Relaxed structures from a DFT study of C at the Σ7 (111) twist grain boundary in fcc Cu

They can include metastable forms and reference structures, such as a clean host or a free molecule. Learned potentials proposed many of the starting structures, and made any amorphous part.

A periodic cell (CCu272), relaxed in r2SCAN with the first 42 atoms held:
273
Lattice="10.0342 5.7932 0 -10.0342 5.7932 0 0.9193 1.8469 27.0566" pbc="T T T"
Cu -2.649 2.04 0.041
Cu -4.966 2.892 0.038
Cu 1.723 2.892 0.038
Cu -0.711 3.716 0.015
Cu 5.978 3.716 0.015
Cu -7.898 6.226 0.034
Cu -1.209 6.226 0.034
Cu 5.481 6.226 0.034
Cu -5.994 7.833 0.041
Cu 0.696 7.833 0.041
Cu -1.621 8.685 0.038
Cu 2.634 9.509 0.015
Cu -0.296 1.278 0.087
Cu -3.052 4.601 0.088
Cu 3.637 4.601 0.088
Cu -5.489 5.315 0.107
Cu 1.201 5.315 0.107
Cu 7.89 5.315 0.107
Cu -3.64 7.071 0.087
Cu 3.049 7.071 0.087
Cu 0.293 10.394 0.088
Cu 1.228 2.668 24.914
Cu -2.705 5.989 24.91
Cu 3.984 5.988 24.91
Cu -4.551 7.746 24.891
Cu 2.138 7.746 24.891
Cu 8.828 7.746 24.891
Cu -2.117 8.461 24.914
Cu 4.572 8.461 24.914
Cu 0.64 11.782 24.91
Cu 3.565 3.552 24.982
Cu -0.69 4.374 24.962
Cu -5.063 5.232 24.956
Cu 1.626 5.232 24.956
Cu -6.964 6.836 24.963
Cu -0.274 6.836 24.963
Cu 6.415 6.836 24.963
Cu 0.22 9.345 24.982
Cu 6.91 9.345 24.982
Cu -4.034 10.167 24.962
Cu 2.655 10.167 24.962
Cu -1.718 11.024 24.956
Cu 2.632 1.765 2.123
Cu 0.251 2.611 2.115
Cu -2.139 3.414 2.11
Cu 4.55 3.413 2.11
Cu -4.523 4.245 2.135
Cu 2.167 4.244 2.136
Cu -6.941 5.077 2.119
Cu -0.25 5.076 2.118
Cu 6.439 5.076 2.116
Cu -9.316 5.922 2.134
Cu -2.627 5.92 2.134
Cu 4.063 5.922 2.132
Cu -5.022 6.728 2.136
Cu 1.667 6.73 2.135
Cu 8.357 6.729 2.135
Cu -0.714 7.559 2.121
Cu 5.977 7.559 2.121
Cu -3.096 8.404 2.115
Cu 3.594 8.404 2.114
Cu 1.205 9.209 2.111
Cu -1.178 10.038 2.135
Cu 1.197 1.474 4.192
Cu -1.189 2.297 4.186
Cu -3.577 3.122 4.186
Cu 3.112 3.12 4.19
Cu -5.971 3.956 4.188
Cu 0.72 3.954 4.189
Cu -1.671 4.776 4.185
Cu 5.016 4.777 4.181
Cu -4.06 5.607 4.196
Cu 2.631 5.608 4.192
Cu 9.319 5.608 4.196
Cu -6.452 6.432 4.193
Cu 0.238 6.434 4.187
Cu 6.927 6.432 4.186
Cu -2.15 7.266 4.189
Cu 4.542 7.268 4.185
Cu -4.536 8.09 4.188
Cu 2.155 8.093 4.185
Cu -0.233 8.916 4.188
Cu -2.626 9.748 4.185
Cu 1.671 10.573 4.187
Cu 3.582 4.481 6.25
Cu -1.196 6.135 6.248
Cu 5.492 6.137 6.245
Cu 3.105 6.968 6.247
Cu 7.406 7.79 6.249
Cu -1.677 8.62 6.249
Cu 5.017 8.621 6.248
Cu -4.065 9.448 6.248
Cu -0.238 1.171 6.259
Cu 1.673 2.825 6.26
Cu -0.714 3.651 6.255
Cu -3.104 4.479 6.251
Cu -5.498 5.311 6.261
Cu 1.194 5.312 6.252
Cu 7.881 5.309 6.252
Cu -7.887 6.138 6.259
Cu -3.588 6.964 6.259
Cu -5.976 7.789 6.261
Cu 0.716 7.795 6.253
Cu 2.625 9.453 6.253
Cu 0.236 10.276 6.256
Cu 0.238 2.523 8.332
Cu -2.151 3.348 8.316
Cu 4.53 3.356 8.316
Cu -4.54 4.18 8.312
Cu 2.146 4.183 8.314
Cu -6.935 5.018 8.331
Cu -0.239 5.009 8.314
Cu 6.444 5.014 8.311
Cu -2.632 5.836 8.311
Cu 4.056 5.841 8.307
Cu -5.027 6.666 8.335
Cu 1.671 6.67 8.314
Cu 8.358 6.666 8.316
Cu -7.414 7.488 8.338
Cu -0.725 7.491 8.311
Cu 5.967 7.494 8.31
Cu -3.12 8.325 8.317
Cu 3.576 8.328 8.307
Cu 1.187 9.154 8.322
Cu -1.205 9.972 8.311
Cu 0.713 11.631 8.328
Cu 1.197 1.378 10.419
Cu -1.19 2.226 10.402
Cu -3.59 3.047 10.381
Cu 3.088 3.049 10.384
Cu 0.72 3.883 10.385
Cu -1.669 4.706 10.365
Cu 5.013 4.715 10.364
Cu -4.062 5.532 10.374
Cu 2.629 5.533 10.37
Cu -6.475 6.366 10.435
Cu 0.248 6.371 10.372
Cu 6.935 6.378 10.373
Cu -2.175 7.205 10.366
Cu 4.519 7.211 10.36
Cu -4.562 8.029 10.402
Cu 2.138 8.03 10.379
Cu -0.259 8.838 10.375
Cu -2.639 9.688 10.377
Cu 4.061 9.691 10.367
Cu 1.673 10.522 10.406
Cu -0.722 11.319 10.366
Cu -3.058 4.379 12.43
Cu 3.618 4.366 12.427
Cu -5.485 5.271 12.438
Cu -1.202 6.115 12.366
Cu 5.483 6.129 12.367
Cu 3.063 6.846 12.429
Cu 9.789 6.809 12.427
Cu -3.637 6.855 12.438
Cu 2.659 9.393 12.395
Cu 0.257 10.157 12.402
Cu 1.613 2.711 12.456
Cu -0.673 3.604 12.457
Cu 1.213 5.251 12.454
Cu 7.893 5.272 12.457
Cu -6.026 7.739 12.473
Cu 0.7 7.756 12.466
Cu 7.401 7.761 12.474
Cu -1.743 8.562 12.457
Cu 4.959 8.579 12.455
Cu -4.033 9.417 12.451
Cu -7.913 6.053 13.438
Cu 0.26 1.817 14.583
Cu 2.67 2.582 14.591
Cu -1.755 3.366 14.595
Cu 0.695 4.191 14.584
Cu -3.651 5.072 14.615
Cu 3.076 5.09 14.617
Cu -5.507 6.673 14.587
Cu 1.208 6.662 14.583
Cu 7.908 6.65 14.591
Cu -3.069 7.543 14.627
Cu 3.63 7.541 14.618
Cu -0.683 8.303 14.597
Cu 5.993 8.305 14.597
Cu -5.06 9.146 14.599
Cu 1.603 9.168 14.552
Cu -2.607 9.956 14.575
Cu 3.997 9.982 14.552
Cu -0.195 10.933 14.603
Cu -1.218 5.803 14.689
Cu 5.503 5.791 14.683
C 2.314 10.949 15.171
Cu -8.355 7.156 16.571
Cu -1.198 9.69 16.648
Cu -0.253 3.067 16.661
Cu 2.135 3.873 16.659
Cu -2.177 4.71 16.693
Cu 4.516 4.714 16.692
Cu -6.453 5.541 16.661
Cu 0.239 5.54 16.683
Cu 6.935 5.539 16.681
Cu -4.074 6.39 16.678
Cu 2.618 6.373 16.683
Cu 9.3 6.402 16.681
Cu -1.684 7.206 16.693
Cu 5.014 7.197 16.688
Cu -5.977 8.039 16.68
Cu 0.702 8.01 16.672
Cu 7.389 8.024 16.673
Cu 3.094 8.829 16.684
Cu -3.594 8.874 16.668
Cu 5.478 9.68 16.653
Cu 1.162 10.491 16.7
Cu 1.185 2.75 18.703
Cu -3.126 3.593 18.742
Cu 3.566 3.597 18.748
Cu -0.73 4.418 18.741
Cu 5.959 4.425 18.743
Cu 1.661 5.243 18.741
Cu -5.031 5.253 18.729
Cu -2.643 6.078 18.748
Cu -6.944 6.904 18.722
Cu -0.254 6.901 18.747
Cu 6.44 6.902 18.747
Cu -4.554 7.739 18.741
Cu 2.132 7.732 18.744
Cu 8.823 7.739 18.742
Cu -2.167 8.565 18.737
Cu 4.524 8.563 18.74
Cu 0.22 9.383 18.742
Cu -1.677 11.044 18.739
Cu 0.706 11.873 18.731
Cu 4.046 6.079 18.75
Cu 2.616 10.212 18.756
Cu -1.693 3.301 20.81
Cu 0.705 4.124 20.797
Cu -3.6 4.956 20.81
Cu 3.09 4.957 20.815
Cu -1.211 5.777 20.809
Cu 5.478 5.78 20.811
Cu -5.517 6.614 20.801
Cu 1.173 6.611 20.807
Cu 7.866 6.615 20.807
Cu -3.124 7.44 20.802
Cu 3.565 7.439 20.806
Cu 10.257 7.44 20.793
Cu -7.427 8.266 20.8
Cu -0.739 8.267 20.811
Cu 5.951 8.268 20.812
Cu -5.034 9.092 20.809
Cu 1.653 9.091 20.814
Cu -2.639 9.928 20.807
Cu 4.049 9.926 20.809
Cu -0.25 10.751 20.81
Cu 2.133 11.576 20.807
Cu -0.245 3.017 22.859
Cu 2.138 3.846 22.884
Cu 4.528 4.65 22.884
Cu -2.162 4.651 22.884
Cu 0.22 5.493 22.872
Cu 6.91 5.496 22.876
Cu -4.089 6.325 22.859
Cu 2.6 6.324 22.864
Cu -8.383 7.136 22.863
Cu -1.694 7.132 22.865
Cu 4.996 7.133 22.867
Cu -6.007 7.977 22.877
Cu 0.682 7.976 22.881
Cu 7.372 7.978 22.88
Cu -3.588 8.81 22.861
Cu 3.101 8.81 22.863
Cu -1.205 9.64 22.887
Cu 5.483 9.641 22.888
Cu 1.184 10.444 22.884
Cu 3.564 11.29 22.875
Cu -0.742 12.119 22.861

A slab (CCu273), relaxed in r2SCAN with the first 42 atoms held:
274
Lattice="10.0342 5.7932 0 -10.0342 5.7932 0 0 0 37.83" pbc="T T F"
Cu -1.196 1.985 16.758
Cu 1.238 2.7 16.771
Cu -3.12 3.577 16.845
Cu 3.57 3.576 16.845
Cu -7.377 4.401 16.824
Cu -0.688 4.401 16.824
Cu 6.002 4.401 16.824
Cu -5.055 5.263 16.818
Cu 1.634 5.263 16.818
Cu 8.324 5.262 16.818
Cu -9.389 6.02 16.764
Cu -2.7 6.02 16.764
Cu 3.989 6.02 16.764
Cu -6.956 6.858 16.823
Cu -0.267 6.858 16.823
Cu 6.422 6.858 16.823
Cu -4.541 7.778 16.758
Cu 2.148 7.778 16.758
Cu -2.107 8.493 16.771
Cu 4.583 8.493 16.771
Cu 0.225 9.37 16.845
Cu -6.488 5.548 18.933
Cu 0.201 5.548 18.933
Cu 6.891 5.547 18.933
Cu -1.233 1.346 19.019
Cu -3.642 2.269 18.954
Cu 3.047 2.269 18.954
Cu 0.613 3.101 19.006
Cu -1.733 3.868 18.957
Cu 4.956 3.868 18.957
Cu -4.057 4.72 18.957
Cu 2.633 4.72 18.957
Cu -8.827 6.426 19.011
Cu -2.138 6.426 19.011
Cu 4.552 6.426 19.011
Cu -4.577 7.139 19.019
Cu 2.112 7.139 19.019
Cu -0.297 8.062 18.954
Cu -2.732 8.894 19.006
Cu 3.957 8.894 19.006
Cu 1.612 9.661 18.957
Cu -0.712 10.513 18.957
Cu 4.869 3.139 6.367
Cu 5.401 5.959 6.364
Cu -2.456 9.879 6.367
Cu 0.202 1.637 6.503
Cu 2.553 2.43 6.488
Cu -4.089 2.526 6.489
Cu -1.696 3.302 6.501
Cu -6.003 4.116 6.513
Cu 0.685 4.114 6.5
Cu 3.039 4.946 6.479
Cu -3.601 4.958 6.504
Cu -7.901 5.77 6.513
Cu -1.208 5.769 6.5
Cu -5.535 6.547 6.492
Cu 1.178 6.59 6.505
Cu 7.88 6.64 6.481
Cu -3.105 7.392 6.478
Cu 3.52 7.472 6.49
Cu -0.685 8.229 6.49
Cu 1.649 9.092 6.514
Cu -0.206 10.753 6.492
C 5.95 4.396 7.237
Cu -0.739 0.531 8.545
Cu -2.655 2.197 8.542
Cu -0.267 3.015 8.544
Cu 2.122 3.835 8.541
Cu -2.17 4.675 8.546
Cu 0.219 5.494 8.546
Cu -4.087 6.325 8.546
Cu 2.608 6.328 8.545
Cu -1.685 7.154 8.54
Cu 4.983 7.184 8.544
Cu -6.018 7.955 8.545
Cu -1.183 9.631 8.546
Cu 1.636 1.354 8.557
Cu -4.561 3.858 8.558
Cu 4.49 4.671 8.554
Cu -6.479 5.489 8.565
Cu 6.921 5.52 8.555
Cu 0.706 7.972 8.558
Cu -3.595 8.784 8.553
Cu 3.077 8.815 8.563
Cu 1.181 10.465 8.565
Cu -1.221 1.911 10.599
Cu 1.167 2.74 10.604
Cu -3.125 3.576 10.607
Cu 3.556 3.568 10.609
Cu -7.426 4.396 10.629
Cu -0.738 4.395 10.602
Cu 5.952 4.396 10.634
Cu -5.039 5.229 10.616
Cu 1.656 5.223 10.601
Cu 8.344 5.224 10.609
Cu -9.342 6.047 10.613
Cu -2.65 6.056 10.599
Cu 4.04 6.053 10.607
Cu -6.956 6.881 10.611
Cu -0.257 6.875 10.606
Cu 6.43 6.885 10.608
Cu -4.563 7.706 10.607
Cu 2.133 7.706 10.614
Cu -2.168 8.531 10.606
Cu 4.521 8.538 10.609
Cu 0.218 9.359 10.612
Cu 0.217 1.64 12.662
Cu -4.08 2.473 12.677
Cu 2.603 2.472 12.677
Cu -1.691 3.291 12.67
Cu 4.994 3.292 12.678
Cu -5.985 4.126 12.677
Cu 0.704 4.129 12.667
Cu -3.6 4.955 12.673
Cu 3.09 4.953 12.677
Cu -7.904 5.776 12.677
Cu -1.217 5.775 12.667
Cu 5.476 5.778 12.675
Cu -5.521 6.611 12.676
Cu 1.173 6.607 12.669
Cu 7.861 6.608 12.673
Cu -3.126 7.434 12.667
Cu 3.566 7.435 12.67
Cu -0.738 8.259 12.677
Cu 1.651 9.084 12.68
Cu -2.639 9.918 12.674
Cu -0.255 10.742 12.68
Cu -0.742 0.545 14.724
Cu 1.653 1.353 14.726
Cu -2.657 2.195 14.746
Cu -0.239 3.028 14.72
Cu -4.545 3.861 14.748
Cu 2.143 3.86 14.749
Cu -2.159 4.659 14.742
Cu 4.531 4.662 14.746
Cu -6.468 5.504 14.739
Cu 0.221 5.505 14.734
Cu 6.913 5.505 14.738
Cu -4.087 6.337 14.723
Cu 2.602 6.338 14.724
Cu -1.689 7.144 14.726
Cu 5.001 7.146 14.727
Cu -6.004 7.989 14.747
Cu 0.687 7.986 14.746
Cu -3.585 8.82 14.724
Cu 3.105 8.821 14.725
Cu 1.187 10.454 14.746
Cu -1.202 9.651 14.75
Cu -3.145 3.612 21.04
Cu 3.545 3.611 21.04
Cu -5.528 4.454 21.031
Cu 1.161 4.455 21.032
Cu -7.916 5.258 21.03
Cu -1.226 5.258 21.031
Cu 5.463 5.259 21.03
Cu -6.028 6.922 21.034
Cu 0.661 6.922 21.034
Cu 7.351 6.922 21.034
Cu 0.2 9.405 21.041
Cu -2.183 10.248 21.032
Cu -0.267 0.297 21.054
Cu 1.631 1.973 21.052
Cu -0.766 2.779 21.053
Cu -3.611 6.09 21.054
Cu 3.078 6.09 21.055
Cu -1.714 7.767 21.053
Cu 4.976 7.766 21.053
Cu -4.111 8.572 21.053
Cu 2.578 8.573 21.053
Cu 0.197 1.679 23.114
Cu -2.196 2.504 23.107
Cu -4.581 3.339 23.108
Cu 2.109 3.339 23.107
Cu -6.967 4.161 23.105
Cu -0.278 4.161 23.104
Cu 6.411 4.161 23.103
Cu -2.666 4.987 23.108
Cu 4.024 4.986 23.108
Cu -5.059 5.819 23.105
Cu 1.63 5.82 23.105
Cu 8.319 5.819 23.105
Cu -7.451 6.643 23.104
Cu -0.762 6.643 23.104
Cu 5.928 6.643 23.105
Cu -3.148 7.472 23.114
Cu 3.542 7.472 23.114
Cu -5.541 8.297 23.108
Cu 1.149 8.297 23.107
Cu -1.236 9.132 23.108
Cu 0.679 10.78 23.108
Cu -1.238 1.401 25.175
Cu -3.628 2.228 25.173
Cu 3.061 2.228 25.173
Cu 0.674 3.056 25.174
Cu -1.715 3.882 25.172
Cu 4.975 3.882 25.172
Cu -4.104 4.712 25.173
Cu 2.585 4.712 25.173
Cu -6.494 5.539 25.171
Cu 0.196 5.539 25.171
Cu 6.885 5.538 25.171
Cu -8.882 6.366 25.175
Cu -2.193 6.366 25.175
Cu 4.496 6.365 25.175
Cu -4.583 7.194 25.175
Cu 2.106 7.194 25.175
Cu -0.283 8.021 25.173
Cu -2.671 8.85 25.174
Cu 4.019 8.85 25.175
Cu 1.63 9.675 25.173
Cu -0.759 10.506 25.173
Cu -0.286 0.295 27.239
Cu 1.625 1.95 27.239
Cu -0.764 2.777 27.239
Cu -3.153 3.605 27.238
Cu 3.537 3.605 27.237
Cu -5.542 4.433 27.239
Cu 1.147 4.433 27.238
Cu -7.931 5.26 27.238
Cu -1.241 5.26 27.238
Cu 5.448 5.26 27.238
Cu -3.631 6.088 27.24
Cu 3.059 6.088 27.239
Cu -6.02 6.916 27.238
Cu 0.669 6.915 27.238
Cu 7.358 6.915 27.238
Cu -1.72 7.743 27.239
Cu 4.97 7.743 27.24
Cu -4.108 8.571 27.239
Cu 2.581 8.571 27.239
Cu 0.192 9.398 27.238
Cu -2.197 10.226 27.238
Cu 0.193 1.668 29.298
Cu -2.196 2.496 29.297
Cu -4.585 3.324 29.298
Cu 2.105 3.324 29.297
Cu -6.974 4.152 29.298
Cu -0.285 4.151 29.298
Cu 6.405 4.152 29.298
Cu -2.673 4.979 29.297
Cu 4.016 4.979 29.297
Cu -5.063 5.807 29.298
Cu 1.627 5.807 29.298
Cu 8.316 5.807 29.298
Cu -7.452 6.634 29.297
Cu -0.762 6.634 29.297
Cu 5.927 6.634 29.298
Cu -3.151 7.462 29.299
Cu 3.538 7.462 29.299
Cu -5.54 8.29 29.297
Cu 1.149 8.289 29.297
Cu -1.24 9.117 29.297
Cu 0.671 10.772 29.297
Cu -1.238 1.392 31.34
Cu -3.627 2.219 31.34
Cu 3.062 2.219 31.339
Cu 0.673 3.047 31.339
Cu -1.716 3.874 31.34
Cu 4.973 3.875 31.34
Cu -4.105 4.702 31.34
Cu 2.585 4.702 31.339
Cu -6.494 5.53 31.34
Cu 0.195 5.53 31.339
Cu 6.885 5.53 31.34
Cu -8.883 6.357 31.34
Cu -2.194 6.357 31.34
Cu 4.496 6.357 31.34
Cu -4.583 7.185 31.34
Cu 2.106 7.185 31.34
Cu -0.283 8.013 31.339
Cu -2.671 8.841 31.34
Cu 4.018 8.84 31.34
Cu 1.629 9.668 31.34
Cu -0.76 10.495 31.34

A slab (CCu273), relaxed in r2SCAN with the first 42 atoms held:
274
Lattice="10.0342 5.7932 0 -10.0342 5.7932 0 0 0 37.83" pbc="T T F"
Cu -1.196 1.985 16.758
Cu 1.238 2.7 16.771
Cu -3.12 3.577 16.845
Cu 3.57 3.576 16.845
Cu -7.377 4.401 16.824
Cu -0.688 4.401 16.824
Cu 6.002 4.401 16.824
Cu -5.055 5.263 16.818
Cu 1.634 5.263 16.818
Cu 8.324 5.262 16.818
Cu -9.389 6.02 16.764
Cu -2.7 6.02 16.764
Cu 3.989 6.02 16.764
Cu -6.956 6.858 16.823
Cu -0.267 6.858 16.823
Cu 6.422 6.858 16.823
Cu -4.541 7.778 16.758
Cu 2.148 7.778 16.758
Cu -2.107 8.493 16.771
Cu 4.583 8.493 16.771
Cu 0.225 9.37 16.845
Cu -6.488 5.548 18.933
Cu 0.201 5.548 18.933
Cu 6.891 5.547 18.933
Cu -1.233 1.346 19.019
Cu -3.642 2.269 18.954
Cu 3.047 2.269 18.954
Cu 0.613 3.101 19.006
Cu -1.733 3.868 18.957
Cu 4.956 3.868 18.957
Cu -4.057 4.72 18.957
Cu 2.633 4.72 18.957
Cu -8.827 6.426 19.011
Cu -2.138 6.426 19.011
Cu 4.552 6.426 19.011
Cu -4.577 7.139 19.019
Cu 2.112 7.139 19.019
Cu -0.297 8.062 18.954
Cu -2.732 8.894 19.006
Cu 3.957 8.894 19.006
Cu 1.612 9.661 18.957
Cu -0.712 10.513 18.957
C 4.287 5.328 5.964
Cu 4.936 3.5 6.363
Cu 2.642 4.811 6.421
Cu 5.892 5.945 6.444
Cu 3.631 7.167 6.416
Cu 0.289 1.634 6.528
Cu 2.584 2.411 6.51
Cu -4.083 2.542 6.523
Cu -1.782 3.313 6.515
Cu -6.003 4.088 6.51
Cu 0.463 4.078 6.528
Cu -3.651 4.997 6.511
Cu -7.877 5.739 6.514
Cu -1.308 5.815 6.505
Cu -5.522 6.648 6.501
Cu 1.056 6.612 6.513
Cu 8.076 6.668 6.549
Cu -3.185 7.502 6.498
Cu -0.749 8.269 6.514
Cu 1.69 9.021 6.509
Cu -2.554 9.929 6.519
Cu -0.187 10.718 6.527
Cu 4.489 4.734 8.492
Cu -6.453 5.504 8.546
Cu 2.568 6.314 8.544
Cu -4.089 6.361 8.547
Cu -1.716 7.175 8.546
Cu -5.988 8.032 8.511
Cu 3.107 8.759 8.508
Cu -3.638 8.856 8.51
Cu -0.691 0.509 8.598
Cu 1.668 1.34 8.57
Cu -2.655 2.177 8.565
Cu -0.296 2.983 8.577
Cu 2.076 3.821 8.565
Cu -4.566 3.861 8.562
Cu -2.195 4.677 8.557
Cu 0.181 5.491 8.554
Cu 6.951 5.508 8.585
Cu 5.013 7.163 8.555
Cu 0.689 7.979 8.558
Cu -1.2 9.636 8.573
Cu 1.209 10.438 8.564
Cu -1.22 1.901 10.63
Cu 1.17 2.734 10.621
Cu -3.128 3.564 10.618
Cu 3.559 3.583 10.586
Cu -7.405 4.388 10.596
Cu -0.745 4.391 10.615
Cu 5.935 4.404 10.592
Cu -5.027 5.232 10.608
Cu 1.64 5.226 10.609
Cu 8.345 5.22 10.636
Cu -9.32 6.04 10.629
Cu -2.652 6.057 10.603
Cu 4.031 6.056 10.596
Cu -6.934 6.888 10.6
Cu -0.27 6.883 10.605
Cu 6.424 6.876 10.625
Cu -4.565 7.723 10.59
Cu 2.13 7.706 10.597
Cu -2.186 8.544 10.597
Cu 4.52 8.532 10.604
Cu 0.225 9.36 10.618
Cu 0.224 1.638 12.677
Cu -4.084 2.47 12.683
Cu 2.612 2.474 12.673
Cu -1.691 3.292 12.683
Cu 4.994 3.296 12.668
Cu -5.98 4.126 12.667
Cu 0.702 4.128 12.674
Cu -3.595 4.952 12.675
Cu 3.087 4.953 12.67
Cu -7.892 5.774 12.669
Cu -1.214 5.777 12.67
Cu 5.469 5.773 12.673
Cu -5.513 6.612 12.666
Cu 1.17 6.613 12.669
Cu 7.857 6.607 12.686
Cu -3.129 7.437 12.658
Cu 3.564 7.435 12.665
Cu -0.743 8.267 12.672
Cu 1.66 9.087 12.67
Cu -2.652 9.919 12.673
Cu -0.253 10.742 12.687
Cu -0.742 0.545 14.728
Cu 1.66 1.352 14.726
Cu -0.239 3.028 14.727
Cu -4.545 3.861 14.749
Cu 2.143 3.86 14.748
Cu -2.158 4.663 14.746
Cu 4.528 4.66 14.744
Cu -6.464 5.505 14.734
Cu 0.222 5.507 14.736
Cu 6.909 5.504 14.741
Cu -4.087 6.339 14.721
Cu 2.601 6.338 14.722
Cu -1.691 7.147 14.722
Cu 4.999 7.144 14.728
Cu -6.001 7.988 14.743
Cu 0.687 7.991 14.741
Cu -3.587 8.819 14.722
Cu 3.107 8.822 14.723
Cu -1.204 9.652 14.748
Cu 1.189 10.455 14.743
Cu -2.659 2.196 14.75
Cu -3.145 3.612 21.041
Cu 3.545 3.611 21.041
Cu -5.528 4.454 21.031
Cu 1.161 4.454 21.031
Cu -7.916 5.258 21.031
Cu -1.227 5.258 21.031
Cu 5.463 5.259 21.03
Cu -6.028 6.922 21.034
Cu 0.661 6.922 21.035
Cu 7.351 6.922 21.034
Cu 0.2 9.405 21.041
Cu -2.183 10.248 21.032
Cu -0.266 0.297 21.055
Cu 1.631 1.973 21.053
Cu -0.766 2.779 21.053
Cu -3.611 6.091 21.055
Cu 3.078 6.09 21.055
Cu -1.714 7.766 21.053
Cu 4.975 7.767 21.053
Cu -4.111 8.573 21.053
Cu 2.578 8.572 21.053
Cu 0.197 1.679 23.114
Cu -2.196 2.503 23.108
Cu -4.581 3.339 23.108
Cu 2.109 3.339 23.108
Cu -6.967 4.161 23.105
Cu -0.278 4.161 23.104
Cu 6.412 4.161 23.104
Cu -2.666 4.986 23.109
Cu 4.024 4.986 23.108
Cu -5.06 5.819 23.106
Cu 1.63 5.819 23.105
Cu 8.32 5.819 23.106
Cu -7.451 6.642 23.105
Cu -0.762 6.642 23.105
Cu 5.928 6.643 23.105
Cu -3.148 7.472 23.115
Cu 3.542 7.472 23.114
Cu -5.541 8.297 23.108
Cu 1.149 8.297 23.108
Cu -1.236 9.132 23.108
Cu 0.679 10.78 23.108
Cu -1.238 1.401 25.176
Cu -3.628 2.228 25.173
Cu 3.061 2.228 25.173
Cu 0.674 3.056 25.175
Cu -1.715 3.882 25.173
Cu 4.975 3.882 25.173
Cu -4.104 4.712 25.174
Cu 2.585 4.712 25.173
Cu -6.494 5.539 25.172
Cu 0.196 5.538 25.171
Cu 6.885 5.539 25.172
Cu -8.883 6.365 25.175
Cu -2.193 6.365 25.175
Cu 4.496 6.365 25.175
Cu -4.583 7.194 25.176
Cu 2.106 7.194 25.175
Cu -0.283 8.021 25.173
Cu -2.671 8.85 25.175
Cu 4.019 8.85 25.175
Cu 1.63 9.675 25.173
Cu -0.759 10.505 25.174
Cu -0.286 0.295 27.24
Cu 1.625 1.949 27.24
Cu -0.764 2.777 27.24
Cu -3.153 3.605 27.239
Cu 3.537 3.605 27.239
Cu -5.542 4.433 27.239
Cu 1.148 4.433 27.239
Cu -7.931 5.26 27.239
Cu -1.241 5.259 27.239
Cu 5.448 5.26 27.239
Cu -3.631 6.088 27.24
Cu 3.059 6.088 27.24
Cu -6.02 6.915 27.239
Cu 0.669 6.915 27.239
Cu 7.359 6.915 27.239
Cu -1.72 7.743 27.24
Cu 4.97 7.743 27.24
Cu -4.108 8.571 27.24
Cu 2.581 8.571 27.24
Cu 0.192 9.398 27.239
Cu -2.197 10.226 27.239
Cu 0.193 1.668 29.299
Cu -2.196 2.496 29.298
Cu -4.585 3.324 29.298
Cu 2.105 3.324 29.298
Cu -6.974 4.151 29.299
Cu -0.284 4.151 29.298
Cu 6.405 4.151 29.299
Cu -2.674 4.979 29.298
Cu 4.016 4.979 29.298
Cu -5.063 5.807 29.299
Cu 1.627 5.806 29.298
Cu 8.316 5.806 29.299
Cu -7.452 6.634 29.299
Cu -0.762 6.634 29.298
Cu 5.927 6.634 29.299
Cu -3.151 7.462 29.299
Cu 3.538 7.462 29.299
Cu -5.54 8.289 29.299
Cu 1.149 8.289 29.298
Cu -1.24 9.117 29.298
Cu 0.671 10.772 29.299
Cu -1.238 1.391 31.341
Cu -3.627 2.219 31.341
Cu 3.062 2.219 31.341
Cu 0.674 3.047 31.34
Cu -1.716 3.874 31.34
Cu 4.974 3.875 31.341
Cu -4.105 4.702 31.341
Cu 2.585 4.702 31.34
Cu -6.494 5.529 31.341
Cu 0.195 5.529 31.34
Cu 6.885 5.529 31.341
Cu -8.883 6.357 31.341
Cu -2.194 6.357 31.34
Cu 4.496 6.357 31.341
Cu -4.583 7.185 31.341
Cu 2.106 7.185 31.341
Cu -0.282 8.012 31.34
Cu -2.671 8.84 31.341
Cu 4.018 8.84 31.341
Cu 1.629 9.667 31.341
Cu -0.76 10.495 31.341
